Relaxed structures: R-3m BaTiF6(10-10) on Pca21 HfO2(100)

1 cell of BaTiF6(10-10) on 2 of HfO2(100), with [0001] along [011]; the film is strained by −0.9% and −3.3% in the plane and +2.4% along its normal. The learned potential PET-MAD placed the film on the substrate, for up to three pairs of terminations. DFT then relaxed up to 6 Å on each side of the interface, with the rest of the substrate held and the rest of the film rigid, and the same atoms of each slab alone.

The interface (9 Ba, 54 F, 28 Hf, 56 O and 9 Ti atoms), relaxed in r2SCAN+rVV10:
156
Lattice="5.0147 5.0371 0 -5.0147 5.0371 0 0 0 51.84" pbc="T T F"
O 0.014 3.817 6.584
O 0.014 8.854 6.584
O -2.552 6.164 6.77
O 2.463 6.164 6.77
Hf 1.203 2.534 7.518
Hf 1.203 7.571 7.518
Hf -1.223 4.989 7.7
Hf 3.792 4.989 7.7
O -2.295 3.434 8.386
O 2.72 3.434 8.386
O 0.083 1.286 8.635
O 0.083 6.323 8.635
O 0.109 3.794 9.174
O 0.11 8.831 9.174
O -2.277 5.881 9.512
O 2.738 5.881 9.512
Hf -1.196 2.518 10.108
Hf -1.197 7.554 10.108
Hf -3.836 5.009 10.434
Hf 1.179 5.009 10.434
O -2.835 3.27 11.005
O 2.18 3.27 11.005
O -0.183 1.26 11.426
O -0.183 6.297 11.426
O -0.191 3.772 11.732
O -0.191 8.809 11.732
O -2.869 5.731 12.22
O 2.146 5.731 12.22
Hf 1.165 2.522 12.738
Hf 1.165 7.559 12.738
Hf -1.165 5.04 13.08
Hf 3.85 5.04 13.08
O -2.146 3.213 13.598
O 2.869 3.213 13.598
O 0.203 1.261 14.135
O 0.203 6.298 14.135
O 0.203 3.779 14.294
O 0.203 8.816 14.294
O -2.146 5.731 14.831
O 2.869 5.731 14.831
Hf -1.165 2.521 15.35
Hf -1.165 7.559 15.35
Hf -3.849 5.04 15.691
Hf 1.165 5.04 15.691
O -2.869 3.213 16.209
O 2.146 3.213 16.209
O -0.203 1.261 16.746
O -0.203 6.298 16.746
O -0.203 3.779 16.905
O -0.203 8.816 16.905
O -2.869 5.731 17.443
O 2.146 5.731 17.443
Hf 1.165 2.522 17.961
Hf 1.165 7.559 17.961
Hf -1.165 5.04 18.302
Hf 3.85 5.04 18.302
O -2.146 3.213 18.82
O 2.869 3.213 18.82
O 0.193 1.261 19.328
O 0.197 6.296 19.336
O 0.213 8.825 19.527
O 0.189 3.777 19.57
O -2.161 5.746 20.072
O 2.859 5.734 20.067
Hf -1.169 2.503 20.614
Hf -1.171 7.553 20.561
Hf -3.837 5.031 20.904
Hf 1.177 5.019 20.947
O 2.15 3.194 21.475
O -2.834 3.274 21.47
O -0.118 1.253 21.907
O -0.19 6.283 21.9
O -0.236 8.8 22.105
O -0.175 3.79 22.271
O 2.211 5.804 22.681
O -2.85 5.757 22.867
Hf 1.093 7.516 23.201
Hf 1.204 2.495 23.274
Hf 3.849 4.939 23.486
Hf -1.155 5.034 23.608
O -2.189 3.115 24.111
O 2.691 3.478 24.161
O 0.089 6.334 24.439
O -0.265 1.457 24.519
F 0.37 8.978 24.567
F 0.262 3.719 24.808
Ti -1.323 2.617 25.669
F -1.616 4.826 25.689
F 3.451 5.855 26.419
F 2.01 7.813 26.626
Ba 0.902 5.373 26.711
F -3.233 6.471 27.029
F -0.412 3.106 27.235
F -0.642 7.123 27.748
F 2.593 3.791 27.951
Ba 0.257 9.593 28.117
Ti -2.361 7.061 28.54
F -2.107 5.25 29.009
F 0.828 5.301 29.306
F 0.979 1.978 29.368
F 3.411 5.989 29.785
F 1.664 7.826 29.832
F -1.612 7.697 30.099
Ba -0.728 3.594 30.693
Ti 1.784 6.156 30.687
F 1.85 4.454 31.445
F 0.107 6.322 31.449
F 0.138 9.583 31.356
F 0.905 1.988 32.077
F -2.366 5.162 32.074
F 2.614 6.937 32.166
Ti -4.055 5.321 32.846
Ba -1.549 7.838 32.848
F -0.697 3.707 33.527
F 4.286 5.483 33.62
F 1.014 8.651 33.616
F 1.813 4.322 34.245
F 0.069 6.186 34.247
F -3.237 6.097 34.337
Ti 0.124 4.481 35.017
Ba 2.63 6.998 35.019
F -1.533 7.904 35.697
F 0.178 2.775 35.786
F -1.564 4.643 35.79
F 4.248 5.346 36.418
F 0.977 8.52 36.416
F 0.942 5.258 36.507
Ba -3.22 6.159 37.189
Ti -0.712 8.679 37.188
F 2.646 7.065 37.868
F 2.615 3.804 37.961
F -0.657 6.972 37.957
F 0.141 2.643 38.586
F -1.602 4.507 38.588
F 0.107 9.456 38.678
Ti -1.548 2.8 39.344
Ba 0.957 5.334 39.416
F -3.23 6.131 40.131
F 3.566 6.139 40.12
F 1.787 7.958 40.141
F 2.448 3.599 40.733
F -0.74 6.838 40.748
F -0.743 3.591 40.841
Ba 0.081 9.484 41.543
Ti -2.399 6.988 41.583
F 0.997 5.365 42.286
F 0.925 2.03 42.407
F -2.307 5.297 42.413
F -1.563 7.846 42.948
F 3.464 5.96 43.053
F 1.593 7.841 43.057
Ba -0.761 3.595 43.587
Ti 1.725 6.096 43.886
F 1.773 4.397 44.568
F 0.027 6.165 44.558
F 2.645 7.007 45.208

The strained slab of R-3m BaTiF6(10-10) alone (9 Ba, 54 F and 9 Ti atoms), relaxed in r2SCAN+rVV10:
72
Lattice="5.0147 5.0371 0 -5.0147 5.0371 0 0 0 33.6" pbc="T T F"
F 2.628 7.018 6.635
F 0.229 2.82 7.292
F -1.533 4.589 7.298
Ti -1.474 2.881 7.967
Ba 1.005 5.387 8.24
F 3.666 6.172 8.787
F 1.8 8.048 8.797
F -3.224 6.162 8.879
F 2.541 3.682 9.419
F -0.683 6.951 9.412
F -0.742 3.611 9.562
Ti -2.377 7.022 10.24
Ba 0.159 9.561 10.305
F 0.988 5.395 10.976
F 0.983 2.128 11.081
F -2.196 5.372 11.082
F 3.478 6.062 11.683
F -1.546 7.878 11.695
F 1.699 7.88 11.707
Ba -0.707 3.645 12.426
Ti 1.796 6.18 12.478
F 0.139 9.6 13.142
F 1.851 4.471 13.23
F 0.108 6.339 13.235
F 0.906 2.006 13.862
F -2.365 5.179 13.86
F 2.615 6.954 13.951
Ti -4.055 5.338 14.632
Ba -1.548 7.855 14.634
F -0.697 3.724 15.312
F 4.287 5.5 15.405
F 1.015 8.669 15.401
F 1.814 4.339 16.03
F 0.07 6.203 16.033
F -3.236 6.115 16.122
Ti 0.124 4.498 16.802
Ba 2.631 7.015 16.804
F -1.532 7.921 17.483
F 0.179 2.792 17.572
F -1.564 4.66 17.576
F 4.249 5.364 18.203
F 0.978 8.537 18.201
F 0.943 5.275 18.293
Ba -3.22 6.176 18.975
Ti -0.711 8.696 18.973
F 2.615 3.821 19.746
F -0.657 6.99 19.742
F 2.646 7.082 19.653
F 0.142 2.66 20.372
F -1.601 4.524 20.374
F 0.107 9.473 20.463
Ti -1.547 2.817 21.13
Ba 0.958 5.351 21.201
F -3.229 6.148 21.917
F 3.567 6.156 21.905
F 1.787 7.975 21.927
F 2.449 3.616 22.519
F -0.74 6.855 22.534
F -0.742 3.608 22.627
Ba 0.082 9.502 23.328
Ti -2.398 7.005 23.369
F 0.998 5.383 24.072
F 0.926 2.047 24.193
F -2.307 5.314 24.198
F -1.563 7.863 24.733
F 3.465 5.977 24.838
F 1.594 7.858 24.843
Ba -0.76 3.613 25.373
Ti 1.725 6.114 25.671
F 0.027 6.182 26.343
F 1.773 4.414 26.353
F 2.646 7.024 26.994
